Relaxed point defects in P4S5 (P21)

Each is one defect in a periodic cell, named by the atoms that it adds and removes. Nearby atoms may have rearranged, and its site needn't be the most stable one. Unless it was free, the lattice is the bulk crystal's, which may come from another functional.

One interstitial Co atom (CoP24S30, charge -1), loosely relaxed in r2SCAN+rVV10:
55
Lattice="8.801 0 -6.1547 0 10.8898 0 10.2583 0 6.2385" pbc="T T T"
S 7.021 1.368 -4.89
S 10.106 7.097 -4.451
S 9.792 10.575 -4.524
S 6.999 9.16 -3.624
P 7.988 0.122 -3.454
P 7.465 5.216 -2.771
P 13.738 5.48 -2.7
S 8.231 3.304 -2.32
S 14.213 3.461 -2.307
S 5.492 5.064 -1.953
S 11.127 1.082 -1.911
S 4.929 1.52 -1.867
S 11.8 5.527 -1.942
S 8.374 6.417 -1.288
S 2.391 6.498 -1.317
S 14.948 6.555 -1.267
S 3.679 9.468 -0.755
P 1.211 2.909 -0.676
S 16.307 9.633 -0.68
P 17.606 0.364 -0.465
S 10.21 8.991 -0.506
P 4.945 0.206 -0.442
P 7.497 2.779 -0.389
P 11.241 10.809 -0.363
P 13.545 3.081 -0.324
P 5.889 4.333 -0.069
P 0.21 9.806 -0.116
P 11.843 4.667 0.009
P 6.614 9.687 0.064
P 13.06 9.691 0.268
P 1.405 5.709 0.353
P 7.634 5.615 0.515
P 14.259 5.861 0.581
P 4.905 8.311 0.63
P 17.577 8.46 0.625
S 2.288 3.894 0.937
S 15.072 3.96 0.9
P 11.59 8.143 1.017
S 8.634 3.875 1.092
S 10.65 1.062 1.299
S 4.478 1.199 1.349
Co 12.428 6.246 1.43
S 7.676 7.064 1.803
S 7.262 10.488 1.853
S 14.566 7.257 1.975
S 13.603 10.754 1.95
S 4.462 8.982 2.594
P 5.393 10.87 2.828
P 11.682 0.12 2.891
S 10.966 9.04 2.861
P 11.815 5.451 3.246
S 12.327 3.421 3.702
S 9.742 5.406 3.94
S 8.69 1.65 4.242
P 9.916 4.56 5.801

One interstitial Co atom (CoP24S30, atomic moments summing to 0.9 μB), loosely relaxed in r2SCAN+rVV10:
55
Lattice="8.801 0 -6.1547 0 10.8898 0 10.2583 0 6.2385" pbc="T T T"
S 9.758 10.585 -4.501
S 10.112 7.108 -4.426
S 6.971 9.141 -3.646
P 7.938 0.115 -3.45
P 7.495 5.22 -2.788
P 13.804 5.448 -2.743
S 8.262 3.302 -2.363
S 14.251 3.425 -2.315
S 5.531 5.055 -1.956
S 11.818 5.503 -2.041
S 11.09 1.133 -1.893
S 4.94 1.513 -1.869
S 8.414 6.418 -1.307
S 2.389 6.512 -1.282
S 14.879 6.536 -1.241
S 3.677 9.465 -0.754
S 16.314 9.631 -0.712
P 1.223 2.904 -0.64
P 17.602 0.371 -0.467
S 10.142 9.064 -0.455
P 4.949 0.198 -0.443
P 7.556 2.755 -0.43
P 13.521 3.032 -0.367
P 11.225 10.869 -0.345
P 5.946 4.306 -0.082
P 11.971 4.753 -0.103
P 0.21 9.823 -0.109
P 6.614 9.674 0.055
P 13.036 9.701 0.248
P 1.402 5.707 0.396
P 7.688 5.598 0.491
P 14.157 5.807 0.587
P 4.9 8.306 0.628
P 17.577 8.462 0.604
S 2.304 3.898 0.963
S 8.715 3.86 1.036
S 14.965 3.922 0.957
P 11.506 8.241 1.028
S 10.692 1.117 1.336
S 4.486 1.189 1.349
S 17.241 1.362 1.343
Co 12.259 6.242 1.415
S 7.722 7.034 1.798
S 7.271 10.47 1.843
S 13.639 10.736 1.928
S 14.46 7.205 1.964
S 4.465 8.977 2.594
P 5.407 10.859 2.822
P 11.746 0.162 2.905
S 10.986 9.087 2.903
P 11.799 5.439 3.349
S 12.344 3.426 3.736
S 9.736 5.398 3.979
S 8.719 1.666 4.244
P 9.919 4.542 5.844

One interstitial Co atom (CoP24S30, charge +2, atomic moments summing to 1 μB), loosely relaxed in r2SCAN+rVV10:
55
Lattice="8.801 0 -6.1547 0 10.8898 0 10.2583 0 6.2385" pbc="T T T"
S 10.184 6.68 -4.169
S 9.651 10.632 -4.17
S 7.104 8.629 -3.864
P 13.077 10.507 -3.416
P 7.671 10.601 -3.35
P 13.509 5.497 -2.808
P 7.344 5.508 -2.743
S 14.643 3.738 -2.46
S 8.281 3.659 -2.412
S 5.35 1.713 -1.697
S 11.719 5.058 -1.749
S 5.508 5.241 -1.673
S 11.121 1.808 -1.478
S 8.329 6.855 -1.383
S 14.383 6.923 -1.446
S 1.957 6.54 -1.271
S 4.718 9.326 -1.256
S 16.846 9.222 -0.952
S 9.918 9.441 -0.973
P 1.448 2.732 -0.717
P 14.314 3.159 -0.457
P 17.71 0.148 -0.378
P 10.972 0.186 -0.43
P 5.273 0.262 -0.424
P 7.85 3.102 -0.402
P 18.816 4.101 -0.006
P 12.475 4.399 0.062
P 0.53 9.925 0.083
P 12.946 10.205 0.144
P 6.211 4.578 0.153
P 14.043 5.947 0.35
P 7.99 5.938 0.43
P 1.433 5.471 0.474
P 18.146 8.191 0.457
P 5.471 8.269 0.463
S 2.699 3.825 0.69
P 12.054 8.239 0.722
S 9.182 4.295 0.848
S 15.454 4.541 0.847
P 6.876 10.009 0.903
S 3.931 0.864 1.056
Co 9.021 9.415 1.303
S 16.919 0.879 1.42
S 9.944 0.63 1.473
S 13.886 7.463 1.749
S 8.242 7.33 1.887
S 13.252 0.239 2.001
S 4.077 8.539 2.015
S 10.921 8.803 2.47
S 6.398 10.674 2.789
P 11.392 0.004 2.941
P 11.246 5.413 3.457
S 12.132 3.489 3.579
S 9.38 5.013 4.403
S 8.766 1.58 4.461

One interstitial F atom (FP24S30, charge -1), loosely relaxed in r2SCAN+rVV10:
55
Lattice="8.801 0 -6.1547 0 10.8898 0 10.2583 0 6.2385" pbc="T T T"
S 9.648 10.45 -4.274
S 10.187 6.934 -4.173
S 6.786 9.029 -3.539
P 7.771 0.006 -3.35
P 13.46 5.47 -2.668
P 7.224 5.599 -2.669
S 7.987 3.636 -2.578
S 14.422 3.593 -2.481
S 11.122 1.577 -1.874
S 5.034 1.706 -1.91
S 11.692 5.098 -1.54
S 5.459 5.359 -1.477
S 8.418 6.685 -1.292
S 14.534 6.696 -1.311
S 1.958 6.668 -1.226
S 3.235 9.916 -0.969
S 16.39 9.398 -0.71
P 4.707 0.298 -0.575
P 7.635 2.886 -0.607
S 10.035 9.49 -0.596
P 1.622 2.858 -0.545
P 14.122 2.922 -0.495
P 17.661 0.14 -0.402
P 11.244 0.301 -0.425
P 6.249 9.656 -0.118
P 13 9.89 0.005
P 18.931 4.189 0.088
P 0.205 9.595 0.116
P 12.49 4.332 0.201
P 6.245 4.47 0.216
P 1.473 5.647 0.539
P 8.145 5.666 0.516
P 14.194 5.732 0.529
S 9.168 3.86 0.608
P 4.684 8.236 0.707
P 11.411 8.438 0.713
S 15.451 4.076 0.785
P 17.517 8.282 0.768
S 2.77 4.041 0.869
S 17.15 1.172 1.349
S 4.52 1.356 1.27
S 10.842 1.275 1.375
F 5.843 7.239 1.373
S 7.119 10.356 1.636
S 13.744 10.736 1.732
S 8.67 6.871 1.931
S 14.282 7.046 1.945
S 4.165 9.222 2.533
P 5.371 0.068 2.698
S 11.071 9.137 2.69
P 11.933 0.178 2.838
P 11.332 5.446 3.524
S 12.326 3.591 3.753
S 8.915 1.419 4.302
S 9.458 4.988 4.465

One interstitial F atom (FP24S30, charge +1), loosely relaxed in r2SCAN+rVV10:
55
Lattice="8.801 0 -6.1547 0 10.8898 0 10.2583 0 6.2385" pbc="T T T"
S 9.802 10.54 -4.538
F 9.772 6.245 -4.436
S 7.07 8.969 -3.706
P 7.973 10.87 -3.454
S 7.932 3.696 -2.691
P 6.994 5.592 -2.734
S 14.279 3.534 -2.409
P 13.304 5.39 -2.43
S 4.616 1.736 -1.929
S 11.108 1.493 -1.83
S 5.231 5.194 -1.591
S 11.504 5.089 -1.397
S 8.119 6.698 -1.324
S 14.439 6.625 -1.155
S 1.747 6.656 -1.008
S 3.913 9.482 -0.773
S 16.393 9.482 -0.8
P 1.213 2.793 -0.722
P 7.643 2.927 -0.737
S 10.05 9.382 -0.614
P 17.577 0.283 -0.456
P 4.875 0.436 -0.518
P 11.246 0.194 -0.399
P 13.933 2.856 -0.42
P 0.263 9.831 -0.168
P 6.77 10.233 -0.117
P 18.518 4.094 -0.049
P 12.984 9.745 0.036
P 6.054 4.307 0.084
P 12.321 4.286 0.315
P 1.152 5.345 0.451
P 7.794 5.669 0.485
P 17.687 8.377 0.533
P 5.398 8.574 0.521
S 8.99 3.95 0.623
P 14.039 5.669 0.689
P 11.372 8.31 0.72
S 2.405 3.811 0.853
S 15.238 3.957 0.9
S 4.354 1.304 1.316
S 10.856 1.18 1.416
S 17.172 1.174 1.393
S 7.399 0.171 1.666
S 13.722 10.562 1.781
S 8.034 6.956 1.916
S 4.223 6.14 1.987
S 14.137 6.978 2.103
S 4.907 9.153 2.523
P 5.536 0.25 2.729
S 10.981 9.005 2.694
P 11.897 0.017 2.847
P 11.095 5.581 3.56
S 12.05 3.696 3.686
S 8.657 1.673 4.341
S 9.183 5.138 4.388

One interstitial F atom (FP24S30, atomic moments summing to 0.6 μB), loosely relaxed in r2SCAN+rVV10:
55
Lattice="8.801 0 -6.1547 0 10.8898 0 10.2583 0 6.2385" pbc="T T T"
S 10.45 7.07 -4.284
S 9.615 10.526 -4.317
S 6.818 9.033 -3.522
S 13.033 9.224 -3.518
P 7.757 0.032 -3.342
P 13.777 5.359 -2.68
P 7.506 5.508 -2.741
S 8.324 3.567 -2.549
S 14.715 3.492 -2.385
S 11.265 1.522 -1.862
S 5.011 1.714 -1.865
S 5.622 5.233 -1.768
S 11.9 5.036 -1.71
S 8.528 6.631 -1.268
S 14.722 6.611 -1.256
S 2.025 6.695 -1.343
S 16.31 9.42 -0.66
S 9.973 9.49 -0.671
S 3.265 9.985 -0.745
P 1.53 2.932 -0.57
P 7.844 2.904 -0.585
P 4.82 0.392 -0.457
P 11.245 0.24 -0.413
P 17.558 0.187 -0.382
P 14.245 2.871 -0.413
P 6.246 4.386 0.011
P 6.332 9.656 -0.041
P 12.554 4.292 0.099
P 18.934 4.358 0.127
P 0.143 9.674 0.079
P 12.91 9.738 0.108
P 1.585 5.735 0.462
P 7.99 5.679 0.528
P 14.218 5.701 0.568
P 11.216 8.363 0.716
P 4.519 8.542 0.674
S 9.132 3.955 0.813
S 2.816 4.073 0.751
P 17.51 8.309 0.767
S 15.463 4.058 0.936
F 5.154 7.073 0.904
S 10.782 1.245 1.365
S 17.068 1.196 1.391
S 4.661 1.419 1.379
S 7.198 10.335 1.711
S 14.199 7.066 1.942
S 13.594 10.575 1.866
S 8.095 6.955 1.969
S 10.803 9.074 2.675
P 5.46 0.065 2.784
P 11.733 0.077 2.85
P 11.27 5.477 3.474
S 12.18 3.58 3.684
S 8.783 1.461 4.316
S 9.423 5.136 4.511

One interstitial Fe atom (FeP24S30, charge +2), loosely relaxed in r2SCAN+rVV10:
55
Lattice="8.801 0 -6.1547 0 10.8898 0 10.2583 0 6.2385" pbc="T T T"
S 7.082 1.345 -4.905
S 10.49 7.068 -4.645
S 9.92 10.638 -4.601
S 7.201 9.171 -3.568
P 8.143 0.16 -3.486
P 6.94 5.253 -2.854
S 7.884 3.335 -2.566
P 13.835 5.568 -2.596
S 13.9 3.505 -2.12
S 11.392 0.894 -1.955
S 11.93 6.057 -1.781
S 5.227 1.607 -1.674
S 5.237 5.094 -1.605
S 8.144 6.462 -1.607
S 15.117 6.573 -1.203
P 7.091 2.477 -0.835
P 1.224 2.877 -0.838
S 3.812 9.517 -0.737
S 16.355 9.549 -0.573
P 17.628 0.31 -0.456
S 10.046 8.979 -0.466
P 11.279 10.702 -0.363
P 5.122 0.133 -0.232
P 13.234 3.289 -0.117
P 0.288 9.814 -0.141
P 6.087 4.256 0.111
P 12.277 5.382 0.139
P 6.768 9.604 0.134
P 8.038 5.395 0.197
P 1.496 5.704 0.156
S 2.604 3.945 0.443
P 12.93 9.396 0.43
S 9.556 4.11 0.571
P 14.361 6.001 0.657
P 4.976 8.28 0.661
P 17.717 8.431 0.686
S 14.865 4.014 1.094
S 10.61 1.02 1.216
P 11.142 8.18 1.189
Fe 10.55 6.04 1.253
S 4.685 1.168 1.499
S 8.387 6.819 1.594
S 7.423 10.334 1.946
S 14.704 7.289 2.05
S 13.464 10.53 2.067
S 4.549 8.922 2.622
P 11.538 0.15 2.887
S 10.657 9.113 2.991
P 5.584 10.746 2.955
P 11.062 5.411 3.217
S 11.876 3.467 3.398
S 8.678 1.584 4.238
S 9.231 5.223 4.29
S 12.237 6.58 4.524
P 9.947 4.428 6.043

One interstitial Fe atom (FeP24S30, charge +4), loosely relaxed in r2SCAN+rVV10:
55
Lattice="8.801 0 -6.1547 0 10.8898 0 10.2583 0 6.2385" pbc="T T T"
P 7.557 8.448 -5.062
S 10.492 10.296 -5.027
S 7.869 1.42 -4.752
S 10.392 6.898 -4.676
P 9.045 0.073 -3.705
S 7.882 9.36 -3.128
P 6.677 5.406 -2.772
S 7.661 3.519 -2.554
P 13.897 5.46 -2.624
S 9.904 1.134 -2.168
S 14.104 3.442 -1.961
S 11.94 5.886 -1.93
S 5.202 1.597 -1.598
S 7.935 6.584 -1.56
S 5.028 5.174 -1.488
S 15.107 6.659 -1.265
P 6.975 2.614 -0.791
S 4.031 9.415 -0.808
P 11.11 10.772 -0.783
S 10.084 8.904 -0.611
P 17.882 0.218 -0.283
P 5.168 0.122 -0.152
P 0.344 9.437 -0.192
P 13.319 3.324 -0.009
P 12.206 5.36 0.048
P 1.401 5.597 0.059
S 16.401 9.695 0.143
P 5.944 4.346 0.203
P 7.901 5.486 0.229
S 2.559 3.875 0.292
P 6.872 9.674 0.333
S 9.436 4.184 0.488
P 14.261 6.082 0.505
P 13.215 8.977 0.527
P 5.129 8.249 0.709
S 10.38 1.051 0.824
Fe 10.493 6.064 1.15
P 11.149 8.175 1.078
S 14.849 4.262 1.255
S 4.585 1.113 1.577
S 8.376 6.891 1.614
S 13.402 10.691 1.716
S 14.334 7.603 1.876
S 7.363 10.387 2.2
P 11.46 0.279 2.483
S 4.51 8.847 2.639
S 10.651 9.25 2.794
P 10.965 5.391 3.117
P 5.444 10.707 3.065
S 11.813 3.457 3.217
S 9.138 5.108 4.181
S 8.707 1.422 4.415
S 12.089 6.567 4.449
P 11.483 2.807 5.212
P 9.891 4.285 5.903

One interstitial Fe atom (FeP24S30), loosely relaxed in r2SCAN+rVV10:
55
Lattice="8.801 0 -6.1547 0 10.8898 0 10.2583 0 6.2385" pbc="T T T"
S 10.239 7.22 -4.551
S 9.51 10.688 -4.392
S 6.724 9.177 -3.697
P 7.613 0.205 -3.486
P 7.799 5.303 -2.816
P 13.675 5.845 -2.663
S 13.269 3.776 -2.558
S 9.381 3.948 -2.29
S 11.861 0.478 -1.951
S 4.334 1.403 -1.959
S 6.168 4.382 -1.829
S 11.894 6.615 -1.813
S 7.966 7.006 -1.54
S 15.051 6.225 -1.076
S 16.238 9.581 -0.801
P 1.451 3.01 -0.694
P 12.336 3.407 -0.692
P 4.712 0.214 -0.487
P 17.508 0.347 -0.524
P 8.834 2.894 -0.47
S 9.965 9.152 -0.426
S 3.612 9.319 -0.403
P 6.601 9.941 -0.276
P 11.571 10.478 -0.266
P 7.06 4.062 0.044
P 18.821 4.386 0.04
P 11.862 5.525 -0.047
P 0.111 9.852 -0.024
P 8.354 5.933 0.208
P 1.428 5.834 0.255
S 2.743 4.232 0.545
P 14.031 5.572 0.634
P 17.458 8.469 0.606
P 12.854 8.849 0.622
S 13.974 3.477 0.698
P 5.24 8.384 0.665
S 16.956 1.365 1.244
P 10.803 8.027 1.201
S 11.281 0.974 1.278
S 4.494 1.244 1.323
S 9.698 3.668 1.302
Fe 10.25 5.929 1.296
S 7.487 10.864 1.339
S 8.059 6.869 1.956
S 14.71 6.402 2.233
S 13.493 9.751 2.348
P 5.814 0.217 2.649
S 5.133 9.091 2.645
S 10.331 9.13 2.936
P 11.701 10.733 3.007
P 11.002 5.438 3.306
S 12.028 3.592 3.547
S 8.826 1.594 4.16
S 9.229 5.087 4.438
S 12.035 6.733 4.622

One interstitial Fe atom (FeP24S30, charge -2, atomic moments summing to 1.8 μB), loosely relaxed in r2SCAN+rVV10:
55
Lattice="8.801 0 -6.1547 0 10.8898 0 10.2583 0 6.2385" pbc="T T T"
S 7.009 1.291 -4.872
S 9.998 6.933 -4.532
S 9.759 10.466 -4.523
S 6.935 9.12 -3.59
P 7.978 0.062 -3.438
P 13.948 5.589 -2.731
S 7.999 3.655 -2.534
S 14.271 3.523 -2.377
P 6.949 5.453 -2.41
S 4.713 1.478 -1.993
S 11.251 0.973 -1.932
S 12.029 5.827 -1.888
S 15.152 6.593 -1.265
S 8.204 6.785 -1.345
S 5.556 4.998 -0.87
P 1.313 2.822 -0.842
S 3.44 9.433 -0.829
S 16.242 9.586 -0.656
P 4.621 0.121 -0.587
P 8.199 2.95 -0.487
S 9.933 9.112 -0.537
P 17.589 0.266 -0.436
P 13.553 3.127 -0.412
P 11.251 10.716 -0.368
P 0.16 9.682 -0.106
P 6.53 9.97 -0.104
P 12.364 5.097 0.041
P 1.243 5.619 0.198
P 12.863 9.285 0.207
S 10.001 3.653 0.26
P 14.373 5.858 0.544
S 2.483 3.98 0.585
P 6.882 4.376 0.617
P 8.319 6.123 0.684
P 17.5 8.395 0.676
S 15.076 3.916 0.904
P 11.079 7.961 0.945
P 5.516 8.228 0.861
Fe 10.55 5.825 1.059
S 4.236 1.225 1.224
S 10.851 0.96 1.35
S 7.221 0.087 1.586
S 7.429 7.61 1.828
S 13.596 10.253 1.872
S 14.561 7.082 2.02
S 4.69 9.119 2.614
P 5.397 0.239 2.671
S 10.731 8.899 2.818
P 11.77 10.738 2.885
P 10.971 5.358 3.121
S 11.99 3.476 3.442
S 9.17 4.973 4.185
S 8.729 1.545 4.262
S 11.992 6.544 4.632
P 9.847 4.198 5.973

One interstitial Fe atom (FeP24S30, charge -1, atomic moments summing to 0.9 μB), loosely relaxed in r2SCAN+rVV10:
55
Lattice="8.801 0 -6.1547 0 10.8898 0 10.2583 0 6.2385" pbc="T T T"
S 6.993 1.352 -4.837
S 10.253 7.073 -4.737
S 9.781 10.574 -4.574
S 7.039 9.144 -3.588
P 8.018 0.115 -3.444
P 13.976 5.621 -2.819
S 8.018 3.513 -2.417
S 14.009 3.543 -2.369
P 6.946 5.311 -2.279
S 4.519 1.451 -2.033
S 12.086 6.086 -1.984
S 11.331 0.862 -1.887
S 15.265 6.561 -1.375
S 8.262 6.63 -1.327
P 1.218 2.845 -0.837
S 5.662 4.837 -0.653
S 3.521 9.415 -0.608
S 16.208 9.629 -0.6
P 4.696 0.238 -0.54
S 9.859 9.068 -0.539
P 17.524 0.349 -0.421
P 8.401 2.916 -0.397
P 13.286 3.256 -0.394
P 11.23 10.627 -0.318
P 12.379 5.345 -0.075
P 6.496 9.88 -0.099
P 1.384 5.683 0.07
S 10.229 3.682 0.242
P 12.764 9.121 0.332
S 2.502 3.972 0.509
P 14.465 5.928 0.451
P 5.011 8.386 0.701
P 17.546 8.454 0.651
S 14.927 3.933 0.836
P 7.077 4.252 0.756
P 8.389 6.085 0.778
Fe 10.585 5.777 0.989
P 10.918 7.928 0.992
S 4.328 1.311 1.238
S 10.835 0.925 1.356
S 7.232 10.822 1.591
S 14.828 7.093 1.936
S 7.467 7.47 1.868
S 13.443 10.031 2.05
S 4.61 9.164 2.644
P 5.431 0.221 2.693
S 10.448 8.876 2.839
P 11.586 10.643 2.926
P 11.051 5.294 3.043
S 11.911 3.362 3.406
S 9.239 5.125 4.135
S 8.605 1.627 4.282
S 12.202 6.461 4.437
P 9.877 4.374 5.943
P 10.402 9.806 6.095

One interstitial Fe atom (FeP24S30, charge +1, atomic moments summing to 2.8 μB), loosely relaxed in r2SCAN+rVV10:
55
Lattice="8.801 0 -6.1547 0 10.8898 0 10.2583 0 6.2385" pbc="T T T"
S 9.766 10.647 -4.42
S 10.367 6.905 -4.209
S 7.082 8.967 -3.602
P 7.9 0.017 -3.386
P 7.46 5.414 -2.656
P 13.627 5.491 -2.715
S 14.635 3.636 -2.504
S 8.27 3.47 -2.369
S 4.933 1.599 -1.852
S 11.306 1.552 -1.87
S 11.756 5.028 -1.786
S 5.532 5.171 -1.775
S 1.858 6.745 -1.286
S 14.502 6.705 -1.199
S 8.441 6.539 -1.148
S 10.149 9.372 -0.855
S 3.76 9.47 -0.813
P 1.324 2.91 -0.745
S 16.464 9.41 -0.703
P 14.21 2.885 -0.57
P 4.971 0.243 -0.456
P 11.298 0.183 -0.513
P 7.632 2.806 -0.471
P 17.605 0.248 -0.398
P 12.457 4.214 -0.023
P 6.04 4.333 0.046
P 18.779 4.324 0.041
P 6.657 9.741 0.046
P 0.309 9.838 -0.042
P 13.015 9.786 0.086
P 1.442 5.67 0.461
S 2.654 3.952 0.588
P 7.753 5.666 0.626
P 14.074 5.688 0.573
P 4.965 8.33 0.589
P 11.376 8.311 0.604
P 17.778 8.341 0.654
S 15.349 4.057 0.859
S 8.788 3.866 1.116
S 10.569 1.073 1.332
S 4.474 1.195 1.343
S 17.101 1.171 1.416
Fe 10.989 3.342 1.48
S 7.284 10.519 1.851
S 13.559 10.659 1.877
S 7.742 7.004 2.018
S 14.065 6.976 2.018
S 4.479 8.991 2.551
S 10.825 8.969 2.555
P 11.659 0.003 2.831
P 5.407 10.875 2.815
P 11.104 5.651 3.445
S 12.095 3.759 3.519
S 8.69 1.588 4.348
S 9.276 5.195 4.459

One interstitial Fe atom (FeP24S30, charge +3, atomic moments summing to 1 μB), loosely relaxed in r2SCAN+rVV10:
55
Lattice="8.801 0 -6.1547 0 10.8898 0 10.2583 0 6.2385" pbc="T T T"
S 7.054 1.194 -4.836
S 9.652 6.567 -4.529
S 9.711 10.26 -4.437
S 6.836 9.009 -3.529
S 13.199 9.098 -3.422
P 7.938 10.814 -3.38
S 7.767 3.599 -2.619
P 6.9 5.571 -2.617
P 13.735 5.566 -2.527
S 14.689 3.661 -2.398
S 11.251 1.897 -1.831
S 11.84 5.18 -1.669
S 5.319 1.685 -1.63
S 8.178 6.677 -1.357
S 5.267 5.293 -1.3
P 1.741 2.636 -0.895
S 14.663 6.704 -0.924
P 7.216 2.637 -0.829
S 3.74 9.677 -0.685
S 9.936 9.835 -0.687
S 16.164 9.496 -0.58
P 14.232 2.792 -0.537
P 17.568 0.116 -0.366
P 11.197 0.584 -0.422
P 5.122 0.232 -0.179
P 12.465 4.135 0.025
P 0.106 9.491 -0.02
P 1.134 5.399 0.113
P 12.863 10.09 0.087
S 9.538 4.235 0.296
P 6.211 4.324 0.285
P 6.674 9.596 0.274
S 2.583 3.937 0.544
P 8.017 5.662 0.495
P 14.136 5.487 0.642
P 11.175 8.671 0.641
P 17.378 8.255 0.745
P 4.808 8.395 0.782
S 15.417 3.909 0.959
S 4.651 1.297 1.529
S 10.612 1.516 1.498
Fe 11.099 3.801 1.799
S 13.533 10.849 1.888
S 7.914 6.943 1.952
S 7.331 10.384 2.063
S 13.762 6.618 2.298
S 10.736 9.303 2.621
P 11.682 0.27 2.911
P 5.497 0.009 3.014
P 12.026 5.377 3.074
S 12.811 3.453 3.402
S 9.71 4.501 3.545
S 8.749 1.405 4.316
S 12.005 6.658 4.749
P 10.065 3.752 5.438

One interstitial Ni atom (NiP24S30, charge +2), loosely relaxed in r2SCAN+rVV10:
55
Lattice="8.801 0 -6.1547 0 10.8898 0 10.2583 0 6.2385" pbc="T T T"
S 7.047 1.282 -4.918
S 9.873 10.551 -4.577
S 10.255 7.039 -4.489
S 7.119 9.114 -3.576
P 8.084 0.091 -3.493
P 7.075 5.334 -2.861
S 7.914 3.357 -2.65
P 13.903 5.578 -2.641
S 13.837 3.517 -2.152
S 11.31 1.019 -1.972
S 11.975 6.128 -1.909
S 5.278 1.68 -1.685
S 5.374 5.22 -1.607
S 8.368 6.453 -1.623
S 15.173 6.531 -1.209
P 7.164 2.537 -0.883
S 3.761 9.67 -0.761
P 1.266 2.811 -0.671
S 9.997 9.073 -0.55
S 16.324 9.508 -0.612
P 17.623 0.245 -0.465
P 11.233 10.791 -0.406
P 5.152 0.213 -0.239
P 13.084 3.315 -0.178
P 0.256 9.726 -0.128
P 18.719 4.315 -0.032
P 12.228 5.443 -0.002
P 6.2 4.32 0.09
P 6.718 9.586 0.13
P 8.166 5.419 0.188
P 1.412 5.628 0.34
P 12.912 9.453 0.281
S 9.637 4.089 0.576
P 14.299 6.019 0.619
P 4.851 8.363 0.64
S 2.559 3.911 0.701
P 17.655 8.376 0.68
P 11.138 8.203 1.016
S 14.686 4.017 1.081
S 10.603 1.036 1.245
Ni 10.61 6.072 1.24
S 4.756 1.232 1.511
S 8.423 6.803 1.637
S 7.408 10.267 1.946
S 14.599 7.284 2.036
S 13.478 10.519 1.952
S 4.467 8.997 2.611
P 11.57 0.084 2.848
S 10.721 9.025 2.892
P 5.591 10.766 2.958
P 11.181 5.344 3.359
S 12.016 3.415 3.588
S 8.735 1.521 4.229
S 9.309 5.097 4.322
S 12.228 6.516 4.752

One interstitial Ni atom (NiP24S30, charge +4), loosely relaxed in r2SCAN+rVV10:
55
Lattice="8.801 0 -6.1547 0 10.8898 0 10.2583 0 6.2385" pbc="T T T"
P 8.973 10.127 -5.876
S 10.117 7.163 -4.324
S 9.071 0.119 -3.997
S 6.466 8.968 -3.791
P 6.979 0.05 -3.744
P 7.226 5.229 -2.768
S 8.502 3.521 -2.672
P 13.449 5.546 -2.571
S 13.802 3.492 -2.245
S 6.114 1.126 -2.137
S 11.471 5.689 -1.854
S 11.243 1.178 -1.847
S 5.647 4.623 -1.47
S 8.255 6.595 -1.503
S 2.195 6.618 -1.244
S 14.688 6.68 -1.169
S 4.021 9.236 -1.165
S 16.588 9.402 -1.016
P 8.444 2.777 -0.719
P 5.418 10.646 -0.67
P 17.5 0.358 -0.63
P 1.359 2.934 -0.512
S 10.312 9.062 -0.474
P 11.304 0.017 -0.284
P 13.193 3.022 -0.28
P 11.691 4.858 0.043
P 6.7 3.984 0.202
P 6.835 9.228 0.217
P 8.1 5.726 0.376
P 1.4 5.757 0.488
P 13.119 9.811 0.465
S 9.699 4.127 0.607
P 4.825 8.203 0.628
P 17.683 8.451 0.554
S 4.718 1.173 0.664
P 14.186 5.906 0.665
S 14.742 3.942 0.926
S 16.434 1.209 1.004
S 2.498 4.029 0.963
P 11.537 8.319 1.126
S 10.559 1.095 1.352
Ni 12.253 6.228 1.539
S 8.055 7.003 1.813
S 7.253 10.366 1.897
S 13.484 10.886 2.189
S 14.321 7.034 2.277
S 4.182 9.24 2.351
P 5.32 0.135 2.49
P 11.526 0.219 3.022
S 10.865 9.103 2.964
P 11.62 5.422 3.481
S 12.342 3.468 3.801
S 8.705 1.685 4.141
S 9.597 5.241 4.152
P 9.958 4.465 6.028

One interstitial Ni atom (NiP24S30), loosely relaxed in r2SCAN+rVV10:
55
Lattice="8.801 0 -6.1547 0 10.8898 0 10.2583 0 6.2385" pbc="T T T"
S 9.769 10.573 -4.49
S 10.113 7.08 -4.399
S 6.972 9.135 -3.637
P 7.944 0.108 -3.449
P 7.428 5.261 -2.781
P 13.745 5.476 -2.736
S 8.213 3.343 -2.385
S 14.291 3.477 -2.343
S 11.784 5.452 -1.951
S 11.105 1.153 -1.886
S 4.909 1.526 -1.875
S 5.477 5.08 -1.92
S 2.319 6.523 -1.292
S 8.362 6.451 -1.304
S 14.839 6.582 -1.267
S 3.691 9.458 -0.764
S 16.332 9.612 -0.716
P 1.229 2.896 -0.642
P 4.941 0.209 -0.452
P 17.618 0.351 -0.467
S 10.163 9.059 -0.483
P 7.538 2.783 -0.444
P 13.61 3.043 -0.378
P 11.243 10.869 -0.355
P 5.926 4.322 -0.058
P 0.221 9.802 -0.095
P 11.956 4.625 -0.046
P 6.626 9.705 0.043
P 13.053 9.692 0.228
P 1.385 5.695 0.406
P 7.671 5.616 0.499
P 14.189 5.825 0.564
P 4.93 8.314 0.614
P 17.584 8.446 0.617
S 2.328 3.902 0.941
S 15.034 3.965 0.945
S 8.71 3.878 1.016
P 11.524 8.231 0.998
S 10.708 1.091 1.341
S 4.47 1.192 1.343
S 17.249 1.348 1.339
Ni 12.334 6.245 1.452
S 7.725 7.043 1.814
S 7.278 10.501 1.832
S 13.66 10.711 1.916
S 14.531 7.207 1.951
S 4.482 8.973 2.582
P 5.406 10.865 2.809
P 11.771 0.127 2.898
S 11.005 9.05 2.882
P 11.718 5.437 3.351
S 12.314 3.445 3.716
S 9.67 5.366 4.016
S 8.74 1.649 4.246
P 9.907 4.506 5.875
